Relaxed structures from a DFT study of these cases:
- Si on Zn's site with added H near the interface of amorphous HfO2 on amorphous InGaZn4O7
- Si on Zn's site near the interface of amorphous HfO2 on amorphous InGaZn4O7

They can include metastable forms and reference structures, such as a clean host or a free molecule. Learned potentials proposed many of the starting structures, and made any amorphous part.

A periodic cell (Ga11Hf40In11O157SiZn43, charge +1, net moment 1 μB), relaxed in HSE06:
263
Lattice="11 0 0 0 11 0 0 0 26.5684" pbc="T T T"
O 4.384 8.6 0.086
O 10.942 7.111 0.54
O 2.94 6.465 0.618
In 1.517 2.513 0.827
O 6.754 8.961 0.918
O 9.709 9.494 0.889
Zn 0.147 10.798 1.044
Zn 7.33 7.1 1.11
O 6.159 5.54 1.309
Zn 5.903 1.786 1.427
O 1.301 4.469 1.433
Zn 2.858 8.37 1.403
O 1.865 9.973 1.429
O 5.166 10.972 1.503
In 7.974 10.498 1.571
O 10.89 1.59 1.997
Zn 4.412 6.031 1.952
Zn 3.321 0.061 2.144
Zn 10.166 7.916 2.179
O 7.836 1.43 2.26
O 2.645 1.87 2.455
Zn 5.524 9.159 2.517
O 5.429 3.205 2.617
Ga 9.319 2.363 2.73
O 8.909 4.124 2.664
Zn 6.929 4.365 2.686
O 8.427 7.233 2.782
O 4.212 7.814 2.844
Zn 1.477 5.167 3.184
O 3.459 5.421 3.591
O 0.118 6.5 3.647
O 7.044 9.957 3.577
Zn 0.997 1.846 3.706
In 3.745 3.213 3.731
O 10.261 9.166 3.915
O 3.991 10.571 3.998
In 9.059 5.688 4.115
Zn 5.777 0.227 4.415
O 1.731 3.532 4.412
Zn 8.203 8.643 4.396
O 9.971 1.884 4.473
O 7.108 4.87 4.608
Ga 3.62 7.054 4.573
O 2.19 8.353 4.59
Zn 10.13 10.951 4.68
Ga 0.406 7.945 4.761
O 1.296 0.317 5.106
O 4.999 2.078 5.067
Ga 2.744 10.032 5.167
Zn 6.363 3.367 5.479
O 8.276 7.181 5.67
O 5.049 7.406 5.674
Zn 1.064 4.67 5.893
O 10.061 4.957 5.867
Zn 6.521 6.159 6.026
Zn 9.581 3.052 6.073
O 8.909 10.454 6.096
O 2.393 6.072 6.247
O 6.012 10.852 6.409
O 0.085 7.927 6.567
Ga 1.204 1.336 6.667
O 7.783 2.426 6.736
Zn 4.672 1.313 6.8
Zn 5.353 8.976 6.772
Ga 7.689 0.519 6.943
O 0.467 2.978 6.929
O 5.426 4.551 6.909
O 3.305 9.524 6.887
In 9.478 6.546 7.314
Zn 10.176 9.571 7.284
O 2.855 1.143 7.485
Zn 3.746 5.31 7.451
Zn 1.993 7.624 7.528
O 0.172 0.254 7.754
O 7.727 5.497 8.069
In 6.673 3.638 8.393
O 6.333 8.322 8.395
O 5.274 2.041 8.529
Ga 2.679 10.437 8.49
Zn 0.656 3.906 8.699
O 9.374 8.41 8.699
O 7.729 0.264 8.758
O 10.801 5.674 8.776
O 3.508 6.862 8.807
O 2.618 4.131 8.904
O 1.511 9.032 8.862
Zn 3.35 2.35 9.217
Ga 0.287 0.934 9.464
Zn 4.601 8.324 9.496
Zn 5.78 0.512 9.583
In 6.749 6.447 9.626
O 4.222 10.244 9.614
O 10.737 2.607 9.832
In 7.676 9.332 9.788
O 2.062 0.696 9.929
O 5.344 4.942 10.136
In 10.867 8.943 10.131
Zn 8.255 1.365 10.44
O 7.385 3.139 10.422
In 3.305 5.494 10.406
Ga 10.33 5.919 10.491
O 10.198 10.884 10.45
O 8.5 6.136 10.895
O 6.007 7.948 10.908
O 4.045 2.13 11.072
O 0.721 7.209 11.083
O 6.945 10.968 11.101
Zn 5.57 3.357 11.355
O 8.979 8.835 11.445
In 3.384 10.989 11.536
Zn 8.456 4.276 11.624
O 10.507 4.576 11.726
Zn 10.75 2.599 11.784
O 3.415 7.362 11.76
O 1.746 9.505 11.934
Si 1.894 7.903 12.066
O 2.403 4.726 12.183
Zn 9.404 10.598 12.235
O 9.079 1.597 12.313
Zn 2.727 2.682 12.423
Zn 8.27 7.392 12.53
Ga 5.102 8.023 12.596
O 4.77 9.831 12.623
O 1 1.843 13.032
Zn 6.448 10.808 12.966
Zn 0.627 5.391 13.122
O 5.168 3.985 13.21
O 6.498 7.039 13.401
O 3.676 0.961 13.471
O 8.214 4.109 13.548
O 1.472 7.309 13.534
O 6.556 1.615 13.835
Zn 3.544 4.968 13.805
O 9.586 6.668 13.829
Ga 8.282 2.277 13.885
Zn 6.516 5.099 13.941
O 10.222 10.003 13.88
Zn 0.967 10.989 13.893
O 7.239 9.586 14.295
O 2.934 3.171 14.436
Zn 10.688 8.151 14.352
O 4.492 8.19 14.611
Zn 4.052 10.294 14.592
Hf 4.812 2.229 14.704
O 10.96 4.329 14.655
O 2.143 9.781 14.93
Hf 1.117 2.738 15.057
O 9.328 1.534 15.205
Hf 9.256 5.281 15.324
Hf 2.576 7.765 15.427
Hf 8.789 10.295 15.445
O 3.012 5.791 15.457
Hf 6.541 7.863 15.515
O 7.258 5.909 15.591
O 0.955 0.927 15.727
O 4.771 0.679 16.021
O 5.048 3.787 16.044
O 0.637 7.713 16.031
O 8.501 8.323 16.123
O 8.181 3.76 16.198
O 7.581 0.424 16.595
O 10.377 9.885 16.608
O 1.82 3.366 16.841
O 5.35 6.575 16.975
O 5.869 9.102 16.988
Hf 1.379 10.322 16.963
O 9.761 5.987 17.108
O 2.936 8.781 17.134
Hf 8.749 2.091 17.225
Hf 3.362 4.692 17.187
Hf 6.591 4.711 17.361
Hf 10.214 7.947 17.513
Hf 5.844 0.076 17.682
O 10.22 3.48 18.054
O 1.99 0.743 18.157
Hf 4.497 7.924 18.186
O 10.152 0.97 18.282
O 7.23 2.852 18.301
O 2.983 6.292 18.373
Hf 0.884 2.322 18.54
O 4.881 4.295 18.503
O 0.559 9.235 18.614
O 7.655 5.81 18.717
O 8.84 8.649 18.924
O 4.699 9.9 18.955
O 7.434 0.269 19.051
O 5.087 1.51 19.209
O 2.296 3.849 19.204
Hf 9.539 5.115 19.179
O 0.18 6.689 19.191
Hf 9.281 10.621 19.606
O 5.624 7.44 19.83
Hf 4.169 3.261 20.097
Hf 1.771 5.677 20.127
Hf 7.17 2.012 20.32
Hf 7.663 7.703 20.289
O 8.621 3.635 20.366
O 0.583 2.029 20.515
Hf 1.115 8.876 20.468
Hf 4.361 0.007 20.564
O 2.4 10.384 20.646
O 2.676 7.559 20.716
O 8.939 1.146 20.847
O 10.9 4.671 20.755
O 8.939 6.391 20.93
O 10.829 10.371 21.029
O 5.876 3.44 21.107
O 3.333 1.714 21.167
O 3.504 4.951 21.229
O 8.314 9.523 21.271
O 6.137 0.55 21.454
Hf 9.958 2.762 21.589
Hf 4.688 7.381 21.689
Hf 1.572 0.824 21.881
O 4.726 9.447 21.861
O 10.947 7.944 22.025
O 6.708 7.976 22.153
O 1.365 5.875 22.332
Hf 10.163 5.906 22.49
O 5.729 5.889 22.637
O 7.834 2.559 22.663
Hf 6.603 10.031 22.699
O 1.649 3.107 22.892
Hf 9.923 9.866 22.88
O 10.809 1.142 22.97
Hf 6.502 4.075 22.985
O 1.48 9.701 22.99
Hf 2.852 4.559 23.147
O 10.261 3.951 23.218
O 8.247 5.491 23.449
O 3.573 7.342 23.368
Hf 1.536 7.666 23.44
O 8.288 10.889 23.538
O 4.577 3.467 23.617
O 2.44 0.907 23.76
O 8.854 8.263 23.769
Hf 7.102 7.092 24.105
O 5.718 0.609 24.239
Hf 0.455 2.467 24.525
O 10.944 6.732 24.465
O 6.083 8.914 24.482
Hf 7.728 1.489 24.646
O 2.424 5.681 24.805
O 10.738 9.717 24.793
Hf 4.063 1.855 24.859
Zn 9.087 4.149 24.912
O 7.14 3.561 24.965
Hf 1.825 10.417 25.002
O 9.499 2.106 25.139
O 5.593 6.116 25.24
O 2.117 8.402 25.255
Hf 3.894 7.142 25.448
O 2.359 2.93 25.511
O 10.945 4.127 25.727
Hf 9.843 8.108 25.654
O 3.652 0.021 25.78
O 8.179 7.019 25.907
O 0.821 0.901 26.029
Hf 5.551 10.173 26.069
O 7.282 0.365 26.298
Zn 5.882 4.396 26.268
O 5.065 2.607 26.394
Hf 1.076 5.644 26.383

A periodic cell (Ga11HHf40In11O157SiZn43, charge +3), relaxed in r2SCAN:
264
Lattice="11 0 0 0 11 0 0 0 26.5684" pbc="T T T"
O 4.38 8.61 0.171
O 10.95 7.096 0.536
O 2.954 6.47 0.681
In 1.515 2.472 0.852
O 6.787 8.955 0.913
O 9.735 9.481 0.857
Zn 7.34 7.092 1.101
Zn 0.197 10.747 1.054
O 6.188 5.52 1.317
Zn 5.939 1.776 1.416
O 1.315 4.435 1.484
Zn 2.865 8.345 1.482
O 5.187 10.967 1.533
O 1.857 9.926 1.619
In 8.01 10.501 1.56
O 10.911 1.537 2.028
Zn 4.446 6.011 1.963
Zn 10.191 7.923 2.148
Zn 3.354 0.028 2.171
O 7.85 1.423 2.296
O 2.675 1.834 2.481
Zn 5.561 9.139 2.504
O 8.96 4.108 2.643
Ga 9.352 2.341 2.736
O 5.505 3.165 2.672
Zn 6.99 4.346 2.651
O 8.455 7.233 2.772
O 4.292 7.776 2.907
Zn 1.532 5.148 3.215
O 3.507 5.389 3.624
O 0.168 6.488 3.629
O 7.082 9.948 3.586
Zn 1.035 1.804 3.713
In 3.779 3.179 3.731
O 10.29 9.158 3.897
O 4.047 10.553 4.026
In 9.12 5.679 4.075
Zn 5.831 0.218 4.398
O 1.77 3.485 4.449
Zn 8.228 8.625 4.374
O 9.998 1.864 4.493
O 7.165 4.854 4.6
Ga 3.687 7.025 4.605
O 2.252 8.325 4.615
Zn 10.151 10.932 4.647
Ga 0.459 7.947 4.717
O 1.327 0.284 5.122
O 5.041 2.02 5.087
Ga 2.786 10.015 5.169
Zn 6.378 3.341 5.382
O 8.322 7.184 5.661
O 10.124 4.94 5.841
O 5.084 7.353 5.794
Zn 1.119 4.641 5.9
Zn 9.61 3.051 6.047
Zn 6.591 6.12 6.004
O 8.962 10.432 6.104
O 2.434 6.047 6.257
O 6.056 10.809 6.441
O 0.152 7.917 6.537
Ga 1.231 1.33 6.66
O 7.806 2.425 6.694
Zn 4.701 1.266 6.812
Zn 5.387 8.974 6.788
Ga 7.739 0.521 6.906
O 0.476 2.961 6.941
O 5.44 4.497 6.897
O 3.346 9.506 6.903
In 9.575 6.532 7.253
Zn 10.276 9.556 7.25
Zn 3.789 5.287 7.44
O 2.88 1.142 7.507
Zn 2.05 7.625 7.482
O 0.223 0.229 7.761
O 7.777 5.446 7.924
In 6.711 3.567 8.324
O 5.285 2.001 8.549
Ga 2.676 10.432 8.485
O 6.38 8.375 8.567
O 7.788 0.369 8.735
Zn 0.649 3.871 8.701
O 9.472 8.387 8.677
O 10.794 5.633 8.777
O 3.513 6.846 8.805
O 1.551 8.991 8.845
O 2.612 4.101 8.879
Zn 3.351 2.328 9.217
In 6.854 6.453 9.439
Ga 0.248 0.917 9.474
Zn 4.545 8.315 9.53
Zn 5.765 0.483 9.623
O 4.215 10.219 9.614
In 7.897 9.464 9.689
O 10.697 2.592 9.838
O 2.026 0.66 9.949
O 5.332 5.037 10.166
In 10.961 8.928 10.167
O 7.351 3.191 10.386
In 3.219 5.473 10.391
O 10.129 10.823 10.4
Zn 8.22 1.435 10.45
Ga 10.279 5.892 10.48
O 8.441 6.152 10.855
O 5.728 7.506 11.018
O 4.025 2.128 11.076
H 5.453 6.569 11.147
O 0.686 7.127 11.088
O 6.974 10.942 11.074
Zn 5.533 3.4 11.324
O 8.918 8.794 11.449
In 3.316 10.957 11.56
Zn 8.367 4.315 11.665
O 10.416 4.57 11.74
Zn 10.717 2.615 11.798
O 3.329 7.288 11.88
O 1.65 9.434 11.881
O 2.306 4.688 12.138
Si 1.81 7.839 12.122
Zn 9.329 10.594 12.211
O 9.044 1.603 12.286
Zn 2.674 2.667 12.391
O 4.801 9.784 12.436
Zn 8.177 7.4 12.581
Ga 4.926 8.026 12.823
Zn 6.394 10.785 12.95
O 0.965 1.828 13.019
O 5.117 4.017 13.154
Zn 0.482 5.428 13.155
O 3.641 0.866 13.494
O 6.397 7.035 13.483
O 8.138 4.112 13.561
O 1.35 7.293 13.585
Zn 3.477 4.98 13.738
O 6.51 1.607 13.779
O 9.519 6.657 13.833
O 10.161 10.003 13.834
Zn 0.873 0.008 13.942
Ga 8.243 2.28 13.882
Zn 6.432 5.055 14.053
O 7.194 9.565 14.264
O 2.917 3.157 14.383
Zn 10.597 8.169 14.385
Hf 4.786 2.225 14.686
O 10.897 4.332 14.672
O 4.379 8.31 14.662
Zn 3.943 10.328 14.736
O 2.018 9.761 14.973
Hf 1.1 2.773 15.055
O 9.296 1.504 15.175
Hf 9.233 5.309 15.41
O 3.012 5.817 15.387
Hf 8.726 10.305 15.408
Hf 2.445 7.763 15.538
O 7.239 5.901 15.644
Hf 6.501 7.855 15.577
O 0.921 0.971 15.735
O 5.073 3.808 15.972
O 0.529 7.587 16.046
O 4.718 0.723 16.05
O 8.441 8.315 16.131
O 8.194 3.744 16.197
O 7.522 0.437 16.548
O 10.351 9.849 16.503
O 1.807 3.426 16.817
O 5.289 6.603 16.969
O 5.797 9.13 16.983
Hf 1.305 10.414 17.03
Hf 3.365 4.727 17.142
Hf 8.729 2.061 17.232
O 9.721 6.002 17.219
O 2.81 8.84 17.221
Hf 6.575 4.683 17.39
Hf 10.146 7.995 17.542
Hf 5.825 0.105 17.706
O 10.181 3.485 18.083
O 2.011 0.834 18.16
O 10.184 0.956 18.219
Hf 4.44 7.947 18.22
O 7.216 2.859 18.307
O 2.934 6.315 18.285
O 4.845 4.272 18.472
Hf 0.875 2.391 18.562
O 0.334 9.429 18.656
O 7.581 5.783 18.75
O 8.732 8.671 18.892
O 7.475 0.303 19.004
O 4.7 9.909 18.968
O 5.082 1.511 19.218
O 2.277 3.875 19.22
Hf 9.462 5.101 19.23
O 0.269 6.917 19.29
Hf 9.334 10.611 19.589
O 5.598 7.448 19.826
Hf 4.148 3.259 20.104
Hf 1.774 5.703 20.135
Hf 7.16 1.99 20.335
Hf 7.625 7.736 20.316
O 8.591 3.644 20.392
Hf 1.056 8.803 20.424
O 0.577 2.035 20.525
O 2.722 7.589 20.634
O 2.361 10.353 20.555
Hf 4.319 10.995 20.572
O 10.898 4.709 20.728
O 8.958 1.143 20.823
O 8.936 6.424 20.922
O 5.861 3.434 21.104
O 10.843 10.369 21.063
O 3.297 1.706 21.169
O 3.538 5.018 21.196
O 8.324 9.524 21.266
O 6.128 0.532 21.443
Hf 9.956 2.754 21.608
Hf 4.657 7.382 21.689
Hf 1.549 0.753 21.849
O 4.665 9.458 21.895
O 10.924 7.986 22.057
O 6.67 8.006 22.17
O 1.373 5.939 22.313
Hf 10.162 5.924 22.5
O 5.721 5.89 22.645
O 7.835 2.537 22.655
Hf 6.532 10.056 22.75
Hf 9.856 9.864 22.861
O 10.811 1.171 22.955
O 1.698 3.249 22.956
Hf 6.516 4.075 22.976
O 1.609 9.715 22.971
O 10.268 3.965 23.217
Hf 2.924 4.674 23.158
O 8.239 5.492 23.431
O 3.541 7.275 23.369
Hf 1.513 7.708 23.47
O 4.598 3.482 23.634
O 8.251 10.886 23.553
O 2.38 0.987 23.762
O 8.811 8.259 23.774
Hf 7.075 7.079 24.105
O 5.7 0.585 24.236
Hf 0.511 2.482 24.509
O 10.929 6.718 24.46
O 6.008 8.882 24.52
Hf 7.741 1.506 24.663
O 10.77 9.661 24.723
Hf 4.053 1.883 24.865
Zn 9.11 4.152 24.922
O 2.433 5.682 24.872
O 7.16 3.572 24.966
Hf 1.833 10.435 24.969
O 9.524 2.094 25.118
O 5.574 6.112 25.264
O 2.142 8.427 25.28
Hf 3.89 7.168 25.488
O 2.377 2.917 25.576
Hf 9.836 8.085 25.639
O 10.954 4.109 25.749
O 3.638 0.027 25.787
O 8.177 6.982 25.903
O 0.819 0.862 26.048
Hf 5.535 10.178 26.084
O 7.263 0.392 26.318
Zn 5.887 4.396 26.258
O 5.087 2.603 26.405
Hf 1.09 5.611 26.431

A periodic cell (Ga11HHf40In11O157SiZn43, net moment 1 μB), relaxed in r2SCAN:
264
Lattice="11 0 0 0 11 0 0 0 26.5684" pbc="T T T"
O 4.393 8.589 0.069
O 10.93 7.102 0.55
O 2.943 6.45 0.615
In 1.481 2.546 0.821
O 9.696 9.478 0.885
O 6.73 8.974 0.962
Zn 7.296 7.122 1.133
Zn 0.085 10.826 1.052
O 1.872 9.998 1.173
O 6.137 5.555 1.304
O 1.284 4.499 1.438
Zn 2.85 8.375 1.38
Zn 5.872 1.801 1.464
O 5.161 10.986 1.484
In 7.972 10.507 1.622
O 10.841 1.602 1.983
Zn 4.392 6.018 1.972
Zn 3.298 0.071 2.055
Zn 10.143 7.921 2.184
O 7.767 1.468 2.269
O 2.603 1.851 2.445
O 5.38 3.237 2.621
O 8.886 4.16 2.612
Zn 5.477 9.192 2.565
Ga 9.273 2.39 2.72
Zn 6.909 4.358 2.664
O 8.386 7.276 2.791
O 4.161 7.827 2.825
Zn 1.426 5.201 3.186
O 3.41 5.444 3.596
O 0.081 6.548 3.622
O 7 9.991 3.622
Zn 0.947 1.854 3.697
In 3.681 3.228 3.732
O 10.228 9.2 3.9
O 3.991 10.568 3.92
In 9.025 5.71 4.095
Zn 5.756 0.28 4.426
O 1.648 3.556 4.385
Zn 8.17 8.683 4.429
O 9.92 1.91 4.467
O 7.073 4.872 4.583
Ga 3.543 7.079 4.571
O 2.148 8.411 4.581
Zn 10.089 10.982 4.644
Ga 0.37 7.984 4.757
O 1.3 0.375 5.118
O 4.942 2.065 5.073
Ga 2.734 10.088 5.119
Zn 6.303 3.377 5.455
O 8.198 7.202 5.674
O 4.981 7.446 5.664
Zn 1.029 4.701 5.866
O 10.031 4.998 5.854
Zn 6.457 6.2 5.941
Zn 9.557 3.097 6.04
O 8.892 10.431 6.077
O 2.346 6.109 6.222
O 5.993 10.895 6.503
O 0.028 7.928 6.563
Zn 4.495 1.274 6.749
Ga 1.17 1.377 6.683
O 7.782 2.455 6.712
Zn 5.314 8.996 6.762
O 3.364 9.748 6.844
Ga 7.725 0.558 6.904
O 0.425 3.018 6.914
O 5.441 4.634 6.884
In 9.426 6.565 7.309
Zn 10.148 9.571 7.301
Zn 3.763 5.407 7.411
Zn 1.799 7.487 7.613
O 0.12 0.269 7.74
O 2.745 1.228 7.711
O 7.781 5.487 8.145
In 6.726 3.663 8.342
O 5.278 2.103 8.399
O 6.281 8.344 8.387
Ga 2.616 10.4 8.488
Zn 0.68 3.959 8.643
O 10.85 5.736 8.743
O 9.318 8.418 8.713
O 7.754 0.293 8.771
O 2.615 4.267 8.814
O 3.427 6.921 8.775
O 1.431 9.009 8.826
Zn 5.801 0.361 9.011
Zn 3.485 2.595 9.081
Ga 0.166 0.938 9.441
Zn 4.554 8.313 9.492
O 4.227 10.271 9.523
In 6.739 6.475 9.649
O 10.9 2.653 9.842
In 7.618 9.342 9.824
O 1.888 0.411 10.139
O 5.271 5.034 10.142
In 10.794 8.916 10.177
O 7.339 3.211 10.441
In 3.224 5.572 10.422
O 10.088 10.892 10.434
Ga 10.329 5.885 10.466
Zn 8.004 1.382 10.559
H 1.698 10.715 10.818
O 8.514 6.176 10.915
O 5.939 8.007 10.925
O 3.972 2.331 10.954
O 6.549 0.116 11.097
O 0.714 7.133 11.071
In 4.305 0.275 11.441
Zn 5.545 3.504 11.351
O 8.89 8.913 11.514
Zn 8.435 4.31 11.651
O 10.474 4.552 11.728
O 3.353 7.489 11.737
Zn 10.73 2.59 11.776
O 1.416 9.481 11.957
Si 1.804 7.913 12.083
O 2.377 4.72 12.215
O 9.035 1.592 12.318
Zn 9.479 10.638 12.286
Zn 2.664 2.63 12.402
Zn 8.315 7.396 12.56
Ga 5.092 7.976 12.649
O 4.864 9.805 12.828
O 0.97 1.781 13.014
Zn 0.615 5.349 13.128
Zn 6.629 10.756 13.069
O 5.172 3.98 13.248
O 3.828 1.075 13.348
O 6.569 7.016 13.384
O 8.228 4.112 13.577
O 1.463 7.272 13.556
Zn 1.079 10.863 13.721
Zn 3.501 4.922 13.839
O 6.621 1.595 13.914
Ga 8.334 2.289 13.949
Zn 6.529 5.113 13.934
O 9.62 6.641 13.85
O 10.25 9.987 13.93
O 7.312 9.52 14.343
Zn 10.703 8.128 14.377
O 2.907 3.11 14.457
O 4.537 7.974 14.599
Zn 4.051 10.395 14.568
Hf 4.857 2.273 14.713
O 10.952 4.272 14.655
O 2.251 9.72 14.842
Hf 1.082 2.64 15.053
O 9.439 1.566 15.248
Hf 9.278 5.246 15.334
Hf 2.635 7.709 15.398
O 2.956 5.717 15.51
Hf 6.572 7.825 15.53
Hf 8.847 10.273 15.487
O 1.043 0.795 15.643
O 7.276 5.884 15.61
O 4.766 0.677 16.007
O 5.033 3.791 16.08
O 0.681 7.787 16.057
O 8.177 3.733 16.215
O 8.548 8.293 16.162
O 7.591 0.437 16.565
O 10.381 9.898 16.697
O 1.79 3.278 16.85
Hf 1.419 10.248 16.92
O 5.391 6.564 17.009
O 5.888 9.096 16.976
O 9.808 5.955 17.11
O 2.993 8.749 17.095
Hf 3.326 4.625 17.226
Hf 8.753 2.078 17.262
Hf 6.593 4.709 17.386
Hf 10.25 7.913 17.54
Hf 5.853 0.061 17.67
O 1.985 0.672 18.141
O 10.23 3.46 18.084
Hf 4.506 7.894 18.198
O 10.164 0.961 18.307
O 7.236 2.858 18.337
O 2.988 6.262 18.39
O 4.885 4.287 18.532
Hf 0.891 2.26 18.552
O 0.64 9.169 18.616
O 7.681 5.806 18.729
O 8.876 8.625 18.948
O 7.455 0.27 19.031
O 4.714 9.88 18.951
O 5.084 1.492 19.201
O 2.309 3.816 19.204
Hf 9.566 5.092 19.194
O 0.185 6.652 19.207
Hf 9.291 10.602 19.621
O 5.641 7.418 19.838
Hf 4.185 3.234 20.118
Hf 1.783 5.644 20.148
Hf 7.192 2.007 20.345
Hf 7.68 7.678 20.302
O 8.639 3.627 20.394
O 0.616 1.987 20.53
Hf 1.139 8.852 20.479
Hf 4.378 10.985 20.567
O 2.703 7.533 20.725
O 2.421 10.36 20.668
O 10.928 4.637 20.768
O 8.958 1.133 20.858
O 8.952 6.369 20.959
O 10.847 10.348 21.032
O 5.891 3.429 21.12
O 3.36 1.686 21.21
O 3.511 4.919 21.25
O 8.317 9.514 21.273
O 6.16 0.535 21.449
Hf 9.999 2.748 21.598
Hf 4.7 7.357 21.697
Hf 1.593 0.788 21.925
O 4.747 9.43 21.86
O 10.965 7.926 22.035
O 6.727 7.956 22.164
O 1.381 5.855 22.346
Hf 10.171 5.898 22.528
O 5.741 5.865 22.627
O 7.838 2.541 22.671
Hf 6.627 10.016 22.702
O 1.639 3.066 22.861
Hf 9.955 9.852 22.9
O 10.801 1.117 22.971
Hf 6.515 4.057 23.011
O 1.483 9.693 23.035
O 10.27 3.936 23.233
Hf 2.846 4.511 23.165
O 3.602 7.375 23.387
O 8.258 5.468 23.482
Hf 1.558 7.654 23.456
O 8.309 10.874 23.54
O 4.589 3.443 23.616
O 2.394 0.896 23.831
O 8.881 8.233 23.762
Hf 7.114 7.08 24.114
O 5.733 0.602 24.234
Hf 0.471 2.432 24.527
O 10.948 6.71 24.479
O 6.119 8.907 24.489
Hf 7.74 1.466 24.66
O 2.434 5.672 24.79
O 10.729 9.725 24.827
Hf 4.071 1.842 24.87
Zn 9.103 4.124 24.941
O 7.151 3.54 24.993
O 9.514 2.087 25.146
Hf 1.832 10.387 25.12
O 5.606 6.081 25.227
O 2.093 8.35 25.293
O 2.375 2.953 25.487
Hf 3.913 7.114 25.456
O 10.963 4.106 25.736
Hf 9.839 8.106 25.675
O 3.683 0.014 25.79
O 8.158 7.042 25.929
O 0.804 0.921 26.045
Hf 5.577 10.164 26.077
O 7.321 0.331 26.296
Zn 5.89 4.38 26.293
O 5.061 2.599 26.406
Hf 1.079 5.659 26.375
